Relaxed structures from a DFT study of these cases:
- an O vacancy near the interface of amorphous Al2O3 on amorphous SiO2
- an O vacancy with added 2 H near the interface of amorphous Al2O3 on amorphous SiO2

They can include metastable forms and reference structures, such as a clean host or a free molecule. Learned potentials proposed many of the starting structures, and made any amorphous part.

A periodic cell (Al52H2O147Si35, charge +1, net moment 1 μB), relaxed in r2SCAN:
236
Lattice="11 0 0 0 11 0 0 0 24.3453" pbc="T T T"
Al 2.405 8.405 0
Al 5.383 0.998 0.11
Al 2.536 2.912 0.113
O 2.901 6.343 0.15
Si 7.163 7.411 0.215
O 4.211 8.7 0.32
O 1.084 1.96 0.361
Si 8.946 5.154 0.391
O 4.1 2.151 0.495
Al 6.046 4.801 0.556
O 2.393 10.291 0.575
Al 0.896 0.223 0.737
Al 10.56 2.814 0.838
O 7.701 4.349 1.132
O 6.105 6.535 1.144
O 9.492 1.542 1.191
Al 9.889 7.759 1.183
O 8.13 8.303 1.219
O 9.59 6.038 1.634
Al 3.861 10.014 1.565
O 5.172 0.187 1.721
O 2.683 3.722 1.743
O 1.889 7.991 1.658
Al 2.421 6.312 1.883
O 5.484 4.097 2.056
Al 4.211 2.945 2.156
O 10.966 3.557 2.397
O 0.642 10.877 2.493
Al 8.547 1.265 2.568
O 10.547 8.531 2.558
Al 7.456 9.09 2.797
Al 1.286 9.201 2.822
O 7.533 10.834 2.774
Al 5.478 6.776 2.868
O 5.848 8.46 2.93
Al 7.178 4.104 2.974
Al 10.36 5.154 2.982
O 1.252 5.552 2.968
O 7.126 2.269 3.098
O 3.734 6.439 3.121
O 3.093 9.883 3.141
Al 5.967 0.857 3.238
Al 1.573 3.691 3.171
O 4.451 1.988 3.619
O 8.803 4.371 3.702
Al 0.358 0.892 3.906
O 1.7 2.006 3.881
O 6.413 5.619 3.897
O 9.628 1.349 3.985
O 8.431 8.4 4.074
O 10.198 6.274 4.319
Al 10.235 8.004 4.287
O 2.814 4.074 4.424
O 0.997 8.591 4.473
Al 3.882 10.316 4.636
Al 3.044 5.78 4.695
O 5.579 10.819 4.664
Al 3.198 2.356 4.98
Al 9.16 5.197 5.339
Al 9.435 2.372 5.421
O 10.929 3.262 5.463
O 0.296 10.922 5.459
O 3.042 0.557 5.601
O 3.575 8.837 5.578
Al 6.242 5.956 5.706
O 4.412 5.77 5.771
Al 7.934 8.216 5.779
Al 1.888 8.362 5.923
O 8.035 6.393 6.017
O 1.993 6.614 6.04
O 8.431 3.66 6.103
O 6.143 7.751 6.107
O 8.021 10.038 6.119
Al 6.536 0.021 6.194
O 9.899 8.352 6.166
Al 9.751 10.431 6.406
O 6.608 1.666 6.543
Al 1.645 0.178 6.584
O 3.553 2.987 6.705
O 10.352 5.479 6.714
O 9.526 1.235 6.767
Al 4.756 8.527 6.815
O 6.093 4.603 6.954
Al 7.1 3.177 7.124
Al 10.998 3.916 7.054
Al 4.339 4.601 7.212
O 1.728 9.529 7.34
O 5.652 9.988 7.276
Al 9.879 6.926 7.579
O 1.308 1.454 7.738
O 1.564 4.253 7.714
Al 1.854 5.975 7.725
O 10.165 10.459 8.174
Al 10.546 1.308 8.317
Al 2.549 2.843 8.28
O 3.547 5.95 8.258
O 0.528 6.979 8.441
O 8.751 8.101 8.447
O 10.178 3.114 8.461
O 4.023 8.703 8.475
O 8.855 5.725 8.79
O 7.357 3.385 8.906
O 4.195 3.727 9.027
Al 2.464 9.366 8.995
Al 5.654 9.489 8.978
H 7.394 10.345 8.968
Al 8.894 9.699 9.086
Al 8.948 4.067 9.313
Al 7.8 6.976 9.412
O 6.31 7.959 9.651
O 5.133 10.884 9.845
Al 5.826 3.626 9.866
O 1.958 2.686 9.982
Al 3.763 5.397 10.029
O 2.475 10.823 10.002
O 10.807 0.954 10.193
O 1.841 5.432 10.216
Al 0.757 6.865 10.223
O 5.667 5.333 10.332
O 1.958 8.207 10.306
Al 6.306 1.092 10.607
O 9.185 9.915 10.773
Al 1.599 1.2 10.858
O 8.226 1.301 10.86
H 8.437 2.272 10.978
O 9.158 3.853 11.029
O 7.823 6.719 11.142
O 4.051 6.871 11.113
O 10.346 7.326 11.081
Si 9.619 0.374 11.188
Al 5.908 6.955 11.239
Al 3.999 10.742 11.224
Al 1.641 3.924 11.322
O 6.024 2.763 11.459
Si 2.948 7.936 11.654
O 3.351 4.088 11.863
O 5.698 0.203 12.046
O 3.685 9.265 12.026
O 3.025 0.909 12.146
Si 9.116 7.124 12.102
O 0.884 2.308 12.194
O 0.829 4.899 12.548
Si 9.021 4.321 12.593
O 10.035 0.633 12.704
O 1.952 7.284 12.717
O 6.062 7.801 12.765
O 7.466 4.277 13.006
O 9.421 5.815 12.978
Si 6.343 3.167 13.053
O 8.627 8.297 13.097
Si 10.741 1.985 13.336
O 9.727 3.2 13.478
Si 3.546 3.987 13.489
Si 6.042 0.342 13.631
Si 1.488 5.948 13.562
Si 3.156 1.037 13.797
O 6.809 1.778 13.763
O 5.123 3.898 13.784
Si 7.129 8.459 13.773
O 2.933 2.607 14.11
O 6.897 10.068 14.057
O 2.832 5.254 14.198
O 4.59 0.499 14.318
O 2.061 0.095 14.499
O 0.483 6.481 14.68
O 0.097 1.649 14.854
O 7.103 7.778 15.233
Si 1.004 0.571 15.642
Si 10.886 6.531 16.171
O 0.17 10.343 16.212
O 9.719 5.43 16.41
O 10.245 7.986 16.485
O 1.787 1.296 16.822
Si 6.854 7.865 16.828
O 5.357 7.343 17.146
O 1.113 6.261 17.17
Si 10.628 9.308 17.33
O 7.079 9.436 17.294
O 8.141 1.18 17.626
O 1.713 3.746 17.63
O 7.733 6.722 17.563
Si 8.786 5.518 17.747
O 3.18 8.364 17.898
O 8.15 4.013 17.956
Si 1.851 2.229 18.122
O 9.41 9.958 18.145
Si 7.936 10.588 18.11
Si 1.848 5.256 18.18
O 3.4 5.724 18.19
Si 4.2 7.144 18.228
O 0.685 8.931 18.474
Si 7.982 2.521 18.603
O 3.284 1.998 18.841
O 9.725 6.067 18.956
Si 2.187 8.995 19
O 0.725 1.758 19.214
O 6.494 2.284 19.236
O 2.571 10.521 19.267
O 1.111 5.274 19.633
O 7.24 10.762 19.573
O 4.735 7.266 19.774
Si 3.302 0.79 19.925
O 9.031 2.444 19.86
O 4.8 0.403 20.249
Si 6.301 0.955 20.168
Si 10.675 5.759 20.234
O 2.363 8.102 20.337
Si 0.781 1.404 20.814
Si 3.709 7.509 21.015
O 9.762 4.718 21.058
O 2.368 1.248 21.193
Si 9.569 3.155 21.229
O 10.982 0.086 21.273
O 10.995 6.875 21.324
O 0.041 2.589 21.618
O 6.614 1.354 21.673
O 3.426 6.182 21.879
O 4.348 8.615 22.008
O 9.896 8.977 22.148
O 8.529 2.9 22.439
Si 10.111 10.521 22.535
Si 0.02 7.879 22.574
O 8.701 0.281 22.716
Si 7.719 1.55 22.817
O 1.526 8.38 22.886
O 2.522 4.064 23.215
Si 3.466 5.358 23.264
Si 5.084 9.142 23.312
O 5.148 10.715 23.354
O 6.501 8.366 23.483
O 4.991 4.896 23.586
O 8.041 6.221 23.856
O 10.527 7.321 24.016
O 10.838 10.518 23.963
O 6.904 1.75 24.197
O 10.059 4.174 24.207

A periodic cell (Al52H2O147Si35, charge +1, net moment 1 μB), relaxed in r2SCAN:
236
Lattice="11 0 0 0 11 0 0 0 24.3453" pbc="T T T"
Al 2.418 8.402 0.03
Al 5.377 1.009 0.13
Al 2.525 2.92 0.133
O 2.902 6.355 0.188
Si 7.147 7.419 0.24
O 1.076 1.961 0.373
Si 8.929 5.159 0.406
O 4.223 8.704 0.365
O 4.093 2.161 0.511
Al 6.033 4.817 0.578
O 2.409 10.297 0.585
Al 0.909 0.219 0.736
Al 10.544 2.813 0.841
O 7.684 4.351 1.144
O 9.466 1.545 1.181
O 6.093 6.548 1.183
Al 9.871 7.77 1.212
O 8.11 8.314 1.244
O 9.567 6.048 1.647
Al 3.857 10.022 1.596
O 5.162 0.203 1.748
O 1.897 8.003 1.69
O 2.671 3.722 1.766
Al 2.414 6.32 1.922
O 5.473 4.101 2.073
Al 4.199 2.951 2.172
O 10.947 3.549 2.402
O 0.648 10.865 2.49
Al 8.53 1.264 2.561
O 10.538 8.532 2.588
Al 7.439 9.091 2.823
O 7.513 10.837 2.798
Al 5.461 6.785 2.912
Al 1.281 9.195 2.856
Al 7.162 4.109 2.988
Al 10.348 5.155 2.982
O 1.218 5.551 2.954
O 5.827 8.474 2.983
O 7.117 2.272 3.132
Al 1.548 3.699 3.185
O 3.716 6.441 3.181
O 3.097 9.895 3.176
Al 5.955 0.869 3.259
O 4.439 2.005 3.641
O 8.789 4.377 3.691
Al 0.354 0.877 3.895
O 1.681 2.009 3.894
O 6.388 5.609 3.929
O 9.63 1.343 3.96
O 8.413 8.384 4.087
O 10.19 6.262 4.333
Al 10.223 7.99 4.31
O 2.78 4.084 4.449
O 0.998 8.558 4.499
Al 3.887 10.318 4.676
O 5.579 10.903 4.744
Al 3.048 5.773 4.768
Al 3.17 2.357 4.989
Al 9.15 5.172 5.335
Al 9.442 2.366 5.388
O 10.893 3.314 5.423
O 0.281 10.904 5.441
O 3.022 0.553 5.612
O 3.571 8.827 5.6
Al 6.24 5.929 5.744
O 4.414 5.745 5.843
Al 7.918 8.201 5.793
O 8.35 3.598 6.033
O 8.027 6.369 6.027
Al 1.881 8.346 5.957
O 2.007 6.606 6.122
O 6.133 7.724 6.126
O 7.994 10.04 6.117
O 9.867 8.35 6.169
Al 6.524 0.011 6.283
Al 9.73 10.418 6.395
Al 1.617 0.168 6.58
O 9.505 1.225 6.723
O 3.542 2.968 6.7
O 10.306 5.454 6.729
Al 4.737 8.479 6.84
O 6.577 1.589 6.996
Al 0.008 3.913 7.035
O 6.102 4.579 7.011
Al 7.162 3.207 7.231
Al 4.339 4.561 7.277
O 1.706 9.529 7.347
O 5.637 9.935 7.298
Al 9.832 6.894 7.598
O 1.276 1.459 7.71
O 1.564 4.243 7.704
Al 1.849 5.963 7.83
O 10.134 10.461 8.151
Al 10.512 1.302 8.318
Al 2.529 2.816 8.27
O 10.14 3.098 8.384
O 3.541 5.879 8.359
O 0.477 6.985 8.452
O 8.721 8.091 8.452
O 3.985 8.682 8.494
H 6.441 1.367 8.554
O 8.814 5.718 8.805
O 7.407 3.45 9.011
O 4.268 3.626 8.992
Al 2.43 9.377 9.006
Al 5.621 9.453 9.001
Al 8.929 9.672 9.125
H 7.369 10.221 9.057
Al 9.057 4.072 9.393
Al 7.788 6.98 9.453
O 6.265 7.927 9.672
Al 5.846 3.732 9.838
O 5.123 10.927 9.778
O 1.917 2.716 9.96
O 2.476 10.855 9.974
O 10.815 0.973 10.16
Al 3.689 5.36 10.166
O 1.736 5.458 10.205
Al 0.679 6.892 10.239
O 1.897 8.229 10.311
O 5.605 5.345 10.418
Al 6.488 0.892 10.537
O 8.21 1.151 10.659
Al 1.573 1.221 10.831
O 9.366 9.841 10.771
O 9.844 4.139 10.944
Si 9.562 0.392 11.119
O 5.876 2.53 11.158
O 7.784 6.737 11.182
O 3.998 6.898 11.154
O 10.305 7.28 11.162
Al 4.015 10.79 11.184
Al 1.485 3.945 11.298
Al 5.864 6.982 11.279
O 3.306 4.174 11.7
Si 2.899 7.984 11.657
O 5.767 0.054 11.979
O 3.651 9.317 11.976
O 3.081 0.988 12.088
O 0.886 2.301 12.202
O 7.619 4.038 12.241
Si 9.068 7.108 12.171
Si 9.213 4.322 12.434
O 9.977 0.654 12.649
Si 6.43 3.079 12.663
O 0.88 4.903 12.652
O 1.912 7.353 12.741
O 6.031 7.84 12.798
O 9.297 5.791 13.075
O 8.602 8.299 13.148
Si 10.7 1.962 13.305
Si 3.682 4.082 13.304
O 5.3 3.98 13.374
Si 6.096 0.337 13.546
O 6.868 1.782 13.526
O 9.717 3.209 13.455
Si 1.587 5.982 13.591
Si 3.232 1.145 13.73
Si 7.107 8.481 13.811
O 3.099 2.733 14.004
O 3.042 5.361 14.061
O 6.919 10.095 14.104
O 4.661 0.583 14.237
O 2.139 0.23 14.463
O 0.06 1.619 14.824
O 0.623 6.439 14.773
O 7.062 7.791 15.264
Si 1.044 0.609 15.604
Si 10.948 6.538 16.224
O 0.296 10.321 16.169
O 9.776 5.441 16.455
O 10.291 8 16.471
O 1.778 1.365 16.797
Si 6.866 7.881 16.864
O 5.385 7.337 17.22
O 1.133 6.311 17.283
Si 10.677 9.336 17.293
O 7.091 9.454 17.321
O 8.138 1.221 17.619
O 7.781 6.753 17.574
O 1.727 3.78 17.66
Si 8.821 5.541 17.774
O 3.194 8.364 17.927
O 8.166 4.044 17.979
Si 1.859 2.253 18.123
O 9.449 10.027 18.056
Si 7.961 10.624 18.096
Si 1.866 5.271 18.256
O 3.42 5.73 18.273
Si 4.216 7.154 18.287
O 0.689 8.963 18.479
Si 7.992 2.549 18.613
O 3.296 2.004 18.829
O 9.745 6.084 18.998
Si 2.189 9.007 19.012
O 0.739 1.768 19.213
O 6.509 2.31 19.257
O 2.586 10.53 19.274
O 7.288 10.794 19.574
O 1.118 5.247 19.703
O 4.736 7.301 19.834
Si 3.321 0.801 19.918
O 9.045 2.453 19.868
O 4.822 0.411 20.23
Si 6.324 0.968 20.171
Si 10.679 5.753 20.281
O 2.345 8.117 20.358
Si 0.798 1.421 20.815
O 9.74 4.723 21.091
Si 3.685 7.531 21.054
O 2.388 1.265 21.187
Si 9.576 3.155 21.243
O 10.991 0.109 21.28
O 0.008 6.857 21.377
O 0.06 2.609 21.618
O 6.616 1.349 21.687
O 3.403 6.198 21.91
O 4.31 8.635 22.058
O 9.919 8.986 22.139
O 8.545 2.878 22.456
Si 10.12 10.528 22.534
Si 0.025 7.887 22.603
O 8.698 0.263 22.725
Si 7.722 1.536 22.832
O 1.532 8.377 22.922
O 2.51 4.079 23.245
Si 3.454 5.372 23.292
Si 5.076 9.152 23.346
O 5.144 10.723 23.382
O 6.491 8.368 23.5
O 4.981 4.913 23.606
O 8.018 6.228 23.878
O 10.508 7.352 24.044
O 10.846 10.527 23.963
O 6.905 1.743 24.212
O 10.045 4.184 24.222

A periodic cell (Al52H2O147Si35, charge +1, net moment 1 μB), relaxed in r2SCAN:
236
Lattice="11 0 0 0 11 0 0 0 24.3453" pbc="T T T"
Al 2.412 8.393 0.025
Al 5.373 0.999 0.112
Al 2.526 2.914 0.127
O 2.9 6.348 0.179
Si 7.155 7.418 0.231
O 4.218 8.697 0.342
O 1.078 1.955 0.374
Si 8.932 5.155 0.403
O 4.099 2.164 0.495
Al 6.035 4.819 0.571
O 2.4 10.287 0.585
Al 0.901 0.212 0.741
Al 10.547 2.809 0.84
O 7.686 4.347 1.139
O 9.476 1.534 1.176
O 6.1 6.548 1.172
Al 9.88 7.76 1.21
O 8.121 8.312 1.233
O 9.565 6.042 1.649
Al 3.853 10.005 1.586
O 5.153 0.191 1.727
O 1.901 7.992 1.689
O 2.678 3.723 1.76
Al 2.418 6.309 1.915
O 5.474 4.113 2.072
Al 4.209 2.952 2.155
O 10.944 3.544 2.403
O 0.64 10.855 2.496
Al 8.53 1.257 2.551
O 10.549 8.512 2.591
Al 7.441 9.084 2.809
O 7.51 10.83 2.78
O 1.22 5.542 2.948
Al 5.464 6.778 2.904
Al 1.283 9.185 2.859
Al 7.162 4.107 2.987
Al 10.351 5.154 2.982
O 5.827 8.469 2.963
O 7.114 2.267 3.105
Al 5.952 0.861 3.225
Al 1.551 3.691 3.173
O 3.72 6.422 3.175
O 3.092 9.871 3.167
O 4.443 2.003 3.624
O 8.793 4.37 3.696
Al 0.347 0.877 3.899
O 1.685 1.997 3.866
O 6.398 5.617 3.932
O 9.619 1.335 3.96
O 8.415 8.377 4.075
O 10.197 6.254 4.342
Al 10.227 7.986 4.315
O 2.754 4.068 4.474
O 0.997 8.575 4.517
Al 3.872 10.294 4.665
O 5.564 10.879 4.7
Al 3.048 5.761 4.764
Al 3.168 2.343 4.961
Al 9.145 5.165 5.333
Al 9.422 2.337 5.401
O 10.896 3.237 5.46
O 0.259 10.937 5.471
O 3.02 0.55 5.598
O 3.587 8.825 5.627
Al 6.237 5.951 5.749
O 4.421 5.71 5.831
Al 7.923 8.195 5.781
O 8.329 3.583 6.032
O 8.031 6.368 6.029
Al 1.894 8.336 5.97
O 2.003 6.59 6.108
O 6.137 7.75 6.14
O 7.992 10.043 6.094
O 9.85 8.347 6.173
Al 6.529 10.994 6.198
Al 9.725 10.407 6.402
Al 1.622 0.169 6.593
O 3.663 2.907 6.712
O 10.302 5.412 6.733
O 9.383 1.211 6.763
O 6.289 1.712 6.79
H 5.31 1.915 6.824
Al 4.756 8.521 6.89
Al 0.036 3.882 7.048
O 6.119 4.635 7.073
Al 7.154 3.252 7.241
Al 4.349 4.598 7.299
O 5.649 10.012 7.3
O 1.716 9.528 7.36
Al 9.811 6.852 7.602
O 1.261 1.472 7.711
O 1.623 4.223 7.671
Al 1.854 5.961 7.82
O 10.154 10.453 8.154
Al 10.502 1.294 8.328
Al 2.559 2.789 8.29
O 10.144 3.092 8.404
O 3.55 5.916 8.363
O 0.455 6.937 8.457
O 8.752 8.056 8.489
O 4.045 8.782 8.558
O 8.733 5.661 8.785
O 7.368 3.31 9.026
O 4.269 3.654 9.021
Al 2.455 9.411 9.014
Al 5.698 9.559 9.022
H 7.436 10.241 8.998
Al 8.966 9.644 9.138
Al 9.023 4.035 9.4
Al 7.753 6.961 9.449
O 6.289 8.004 9.714
O 5.275 0.088 9.812
Al 5.839 3.743 9.886
O 1.924 2.732 9.976
O 2.529 10.9 9.977
O 10.828 0.971 10.174
Al 3.701 5.392 10.17
O 1.761 5.467 10.212
Al 0.686 6.897 10.237
O 1.901 8.245 10.302
O 5.633 5.375 10.426
O 8.224 1.16 10.697
Al 6.527 0.921 10.789
Al 1.588 1.239 10.849
O 9.37 9.85 10.789
O 9.752 4.134 10.967
Si 9.586 0.395 11.14
O 5.895 2.567 11.248
O 7.792 6.754 11.19
O 4.01 6.916 11.164
O 10.32 7.297 11.171
Al 4.038 10.832 11.165
Al 1.52 3.962 11.313
Al 5.875 7.033 11.296
Si 2.908 8.009 11.647
O 3.325 4.187 11.738
O 3.672 9.344 11.936
O 5.742 0.034 12.097
O 3.109 1.01 12.109
O 0.895 2.32 12.216
Si 9.076 7.136 12.173
O 7.588 4.088 12.387
Si 9.193 4.351 12.476
O 0.878 4.936 12.637
O 9.988 0.673 12.669
O 1.931 7.385 12.747
Si 6.411 3.114 12.778
O 6.035 7.863 12.831
O 9.312 5.828 13.089
O 8.603 8.332 13.15
Si 10.71 1.987 13.323
Si 3.651 4.094 13.354
O 9.733 3.237 13.479
O 5.264 3.986 13.481
O 6.845 1.782 13.597
Si 1.572 6.016 13.589
Si 6.064 0.335 13.664
Si 3.212 1.153 13.757
Si 7.119 8.488 13.845
O 3.057 2.74 14.036
O 3.006 5.377 14.096
O 6.906 10.095 14.195
O 4.628 0.606 14.332
O 2.103 0.22 14.444
O 0.059 1.639 14.845
O 0.595 6.475 14.76
O 7.101 7.768 15.284
Si 1.03 0.603 15.607
Si 10.932 6.54 16.219
O 0.267 10.324 16.171
O 9.759 5.442 16.445
O 10.276 7.997 16.487
O 1.798 1.336 16.793
Si 6.87 7.863 16.88
O 5.382 7.319 17.202
O 1.124 6.288 17.265
Si 10.668 9.334 17.302
O 7.086 9.436 17.34
O 8.132 1.205 17.621
O 7.772 6.737 17.607
O 1.706 3.755 17.651
Si 8.821 5.527 17.779
O 3.184 8.33 17.906
O 8.171 4.027 17.975
Si 1.857 2.231 18.118
O 9.444 10.016 18.079
Si 7.956 10.611 18.111
Si 1.859 5.249 18.238
O 3.417 5.699 18.241
Si 4.21 7.124 18.266
O 0.694 8.964 18.476
Si 7.992 2.535 18.613
O 3.292 2 18.835
O 9.755 6.062 18.995
Si 2.199 8.992 18.996
O 0.735 1.73 19.2
O 2.619 10.512 19.238
O 6.507 2.304 19.255
O 7.285 10.789 19.587
O 1.128 5.236 19.694
O 4.73 7.269 19.813
Si 3.323 0.785 19.911
O 9.044 2.439 19.869
O 4.824 0.411 20.24
Si 6.324 0.969 20.178
Si 10.689 5.736 20.279
O 2.352 8.112 20.347
Si 0.791 1.388 20.803
Si 3.69 7.516 21.04
O 9.752 4.704 21.091
O 2.377 1.221 21.179
Si 9.586 3.136 21.243
O 10.969 0.087 21.268
O 0.017 6.841 21.375
O 0.072 2.589 21.604
O 6.619 1.363 21.689
O 3.403 6.189 21.901
O 4.332 8.62 22.031
O 9.915 8.962 22.146
O 8.569 2.852 22.466
Si 10.111 10.507 22.532
Si 0.032 7.871 22.602
O 8.683 0.232 22.722
Si 7.728 1.521 22.836
O 1.537 8.372 22.91
O 2.511 4.072 23.236
Si 3.455 5.365 23.285
Si 5.077 9.145 23.328
O 5.138 10.718 23.358
O 6.496 8.37 23.495
O 4.983 4.909 23.6
O 8.029 6.226 23.871
O 10.529 7.335 24.048
O 10.846 10.522 23.956
O 6.909 1.725 24.215
O 10.051 4.181 24.221

A periodic cell (Al52H2O147Si35, charge +2), relaxed in r2SCAN:
236
Lattice="11 0 0 0 11 0 0 0 24.3453" pbc="T T T"
Al 2.385 8.394 0.023
Al 5.395 0.985 0.114
Al 2.524 2.879 0.123
O 2.896 6.333 0.173
Si 7.142 7.38 0.238
O 4.187 8.71 0.35
O 1.065 1.939 0.398
Si 8.929 5.125 0.413
O 4.096 2.122 0.5
Al 6.033 4.774 0.577
O 2.341 10.284 0.619
Al 0.837 0.21 0.8
Al 10.543 2.783 0.885
O 7.687 4.32 1.158
O 6.092 6.506 1.183
Al 9.875 7.742 1.185
O 8.111 8.274 1.24
O 9.509 1.493 1.281
O 9.579 6.02 1.648
Al 3.821 10.03 1.574
O 5.162 0.17 1.734
O 1.882 7.972 1.686
O 2.687 3.681 1.762
Al 2.42 6.298 1.902
O 5.475 4.068 2.085
Al 4.213 2.899 2.162
O 10.95 3.523 2.449
Al 8.54 1.214 2.641
O 10.536 8.482 2.579
O 0.602 10.85 2.562
Al 7.454 9.038 2.825
Al 1.268 9.181 2.843
O 7.515 10.783 2.816
Al 5.476 6.729 2.906
Al 7.169 4.053 2.984
Al 10.359 5.137 2.983
O 1.25 5.519 2.969
O 5.858 8.403 3.022
O 7.109 2.225 3.124
Al 1.575 3.649 3.167
O 3.729 6.397 3.159
O 3.085 9.859 3.164
Al 5.955 0.817 3.25
O 4.438 1.955 3.643
O 8.786 4.354 3.703
O 1.69 1.96 3.885
Al 0.317 0.869 3.986
O 6.406 5.569 3.954
O 9.563 1.256 4.095
O 8.432 8.317 4.093
Al 10.238 7.936 4.296
O 10.213 6.202 4.371
O 2.768 4.032 4.474
O 0.991 8.543 4.493
Al 3.038 5.731 4.717
Al 3.88 10.278 4.651
O 5.576 10.79 4.696
Al 3.171 2.308 4.988
Al 9.141 5.081 5.331
O 0.252 10.847 5.529
O 3.03 0.512 5.619
Al 9.417 2.113 5.633
O 10.96 2.904 5.636
O 3.606 8.781 5.592
Al 6.23 5.887 5.746
O 4.401 5.711 5.817
Al 7.928 8.148 5.782
Al 1.911 8.311 5.917
O 8.436 3.515 6.12
O 8.077 6.319 6.091
O 1.981 6.566 6.063
O 6.161 7.665 6.198
O 9.882 8.253 6.207
O 8.023 9.934 6.167
Al 6.562 10.953 6.192
Al 1.625 0.135 6.588
O 6.625 1.573 6.649
Al 9.78 10.182 6.591
O 3.545 2.931 6.743
O 10.338 5.301 6.72
Al 4.769 8.483 6.844
O 9.477 0.964 6.994
O 6.09 4.546 7.009
Al 0.001 3.759 7.107
Al 7.091 3.113 7.156
Al 4.315 4.553 7.249
O 1.764 9.476 7.319
O 5.674 9.946 7.31
Al 9.719 6.737 7.524
Al 1.788 5.915 7.728
O 1.326 1.359 7.812
O 1.549 4.186 7.753
Al 2.525 2.768 8.289
O 3.484 5.903 8.305
O 10.411 10.175 8.342
Al 10.573 1.155 8.428
O 0.404 6.892 8.44
H 7.673 10.261 8.43
O 10.147 2.971 8.473
O 8.777 8.02 8.527
O 3.995 8.737 8.514
O 8.654 5.603 8.738
O 7.315 3.262 8.972
O 4.263 3.702 9.048
Al 2.433 9.405 8.977
Al 5.539 9.535 9.002
H 7.725 10.599 9.093
Al 8.963 3.957 9.336
Al 7.665 6.929 9.363
Al 9.777 9.043 9.535
O 6.268 8.067 9.664
O 5.302 0.064 9.828
Al 5.862 3.799 9.837
O 1.964 2.68 10.004
O 2.543 10.865 9.988
Al 3.697 5.368 10.089
O 1.764 5.421 10.223
Al 0.719 6.823 10.197
O 1.882 8.222 10.241
O 10.826 0.898 10.254
O 5.717 5.466 10.299
O 8.171 1.217 10.645
Al 6.48 1.012 10.812
Al 1.593 1.208 10.893
O 9.688 4.134 10.902
O 10.252 7.605 10.858
O 9.207 9.912 10.882
O 7.793 6.843 11.114
O 4.004 6.888 11.117
Si 9.495 0.454 11.168
Al 4.035 10.827 11.199
O 5.93 2.681 11.255
Al 1.578 3.918 11.324
Al 5.864 7.088 11.252
Si 2.895 7.978 11.59
O 3.376 4.196 11.719
O 3.69 9.295 11.883
Si 9.063 7.285 12.044
O 5.687 0.132 12.114
O 3.074 0.978 12.139
O 0.882 2.313 12.225
Si 9.226 4.439 12.418
O 7.608 4.239 12.476
O 0.905 4.91 12.615
O 1.846 7.364 12.632
O 9.854 0.798 12.691
Si 6.444 3.215 12.798
O 9.508 5.972 12.84
O 6.046 7.923 12.775
O 8.605 8.395 13.105
Si 10.675 2.059 13.337
Si 3.674 4.144 13.342
O 9.779 3.375 13.469
O 5.281 4.061 13.501
O 6.855 1.853 13.581
Si 1.558 6.018 13.564
Si 6.057 0.416 13.681
Si 3.197 1.194 13.788
Si 7.113 8.545 13.815
O 3.06 2.791 14.007
O 3.019 5.44 14.051
O 6.905 10.155 14.151
O 4.625 0.674 14.361
O 2.085 0.276 14.476
O 0.588 6.495 14.723
O 0.025 1.68 14.846
O 7.089 7.812 15.239
Si 0.987 0.643 15.63
Si 10.938 6.553 16.201
O 0.227 10.349 16.154
O 9.768 5.448 16.403
O 10.284 8.01 16.461
O 1.74 1.367 16.823
Si 6.878 7.885 16.851
O 1.144 6.298 17.221
O 5.392 7.35 17.188
Si 10.669 9.34 17.298
O 7.109 9.455 17.302
O 7.783 6.74 17.539
O 8.154 1.209 17.612
O 1.717 3.777 17.666
Si 8.823 5.526 17.739
O 8.173 4.028 17.937
O 3.219 8.385 17.923
O 9.452 10.008 18.095
Si 7.969 10.618 18.105
Si 1.843 2.257 18.153
Si 1.874 5.28 18.226
O 3.428 5.738 18.218
Si 4.228 7.158 18.267
O 0.715 8.961 18.446
Si 7.998 2.543 18.602
O 3.287 2.001 18.835
O 9.756 6.065 18.952
Si 2.204 9.007 19.013
O 0.732 1.767 19.248
O 6.512 2.304 19.236
O 2.574 10.531 19.303
O 7.281 10.789 19.57
O 1.137 5.291 19.676
O 4.745 7.273 19.817
Si 3.317 0.805 19.934
O 9.046 2.467 19.859
O 4.821 0.41 20.224
Si 6.32 0.97 20.162
Si 10.687 5.77 20.248
O 2.356 8.093 20.342
Si 0.802 1.416 20.852
Si 3.694 7.501 21.04
O 9.773 4.732 21.072
O 2.398 1.281 21.207
Si 9.574 3.169 21.237
O 0.032 0.09 21.34
O 10.983 6.902 21.323
O 0.038 2.596 21.643
O 6.612 1.357 21.676
O 3.41 6.17 21.9
O 4.312 8.61 22.044
O 9.881 8.991 22.164
O 8.515 2.925 22.435
Si 0 7.887 22.585
Si 10.114 10.527 22.569
O 8.718 0.316 22.722
Si 7.717 1.569 22.815
O 1.507 8.379 22.911
O 2.506 4.05 23.244
Si 3.452 5.342 23.284
Si 5.068 9.129 23.337
O 5.16 10.7 23.367
O 6.472 8.329 23.51
O 4.976 4.878 23.611
O 8.016 6.187 23.881
O 10.5 7.304 24.016
O 10.793 10.486 24.024
O 6.906 1.757 24.202
O 10.043 4.135 24.25
